Relaxed crystal structures

Li2ZnSiO4 (P-42m), relaxed in r2SCAN:
{"group": "P-42m", "cell": {"a": 4.285, "c": 4.381}, "sites": [["Li", "2f", 0.5, 0, 0.5], ["Si", "1a", 0, 0, 0], ["Zn", "1d", 0.5, 0.5, 0], ["O", "4n", 0.2191, 0.2191, 0.2216]]}

Li2CuSiO4 (I-42m), relaxed in PBE:
{"group": "I-42m", "cell": {"a": 4.41, "c": 8.523}, "sites": [["Li", "4d", 0, 0.5, 0.25], ["Si", "2a", 0, 0, 0], ["Cu", "2b", 0, 0, 0.5], ["O", "8i", 0.2174, 0.2174, 0.1105]]}

LiNbSiO5 (Cc), relaxed in r2SCAN:
{"group": "Cc", "cell": {"a": 7.078, "b": 8.164, "c": 7.425, "beta": 116.12}, "sites": [["Li", "4a", 0.12, 0.7987, 0.36], ["Nb", "4a", 0.0036, 0.5063, 0.0114], ["Si", "4a", -0.0025, 0.1577, 0.2389], ["O", "4a", 0.0012, 0.5846, 0.2428], ["O", "4a", 0.188, 0.0372, 0.3779], ["O", "4a", 0.7998, 0.0436, 0.0977], ["O", "4a", 0.059, 0.2716, 0.0915], ["O", "4a", 0.9247, 0.2773, 0.3733]]}

LiSbSiO5 (Cc), relaxed in r2SCAN:
{"group": "Cc", "cell": {"a": 6.913, "b": 8.255, "c": 7.168, "beta": 115.96}, "sites": [["Li", "4a", 0.12, 0.8105, 0.36], ["Sb", "4a", 0.0236, 0.4984, 0.0166], ["Si", "4a", 0.018, 0.1647, 0.2631], ["O", "4a", 0.0214, 0.5923, 0.2644], ["O", "4a", 0.2095, 0.0448, 0.4147], ["O", "4a", 0.8294, 0.0441, 0.1155], ["O", "4a", 0.0981, 0.2744, 0.1203], ["O", "4a", 0.9301, 0.2846, 0.3905]]}

LiSbSiO5 (C2/c), relaxed in r2SCAN:
{"group": "C2/c", "cell": {"a": 7.279, "b": 8.019, "c": 7.258, "beta": 118.93}, "sites": [["Li", "4e", 0, 0.8199, 0.25], ["Sb", "4b", 0, 0.5, 0], ["Si", "4e", 0, 0.1474, 0.25], ["O", "4e", 0, 0.5846, 0.25], ["O", "8f", 0.1912, 0.0125, 0.3568], ["O", "8f", 0.0202, 0.2614, 0.0757]]}
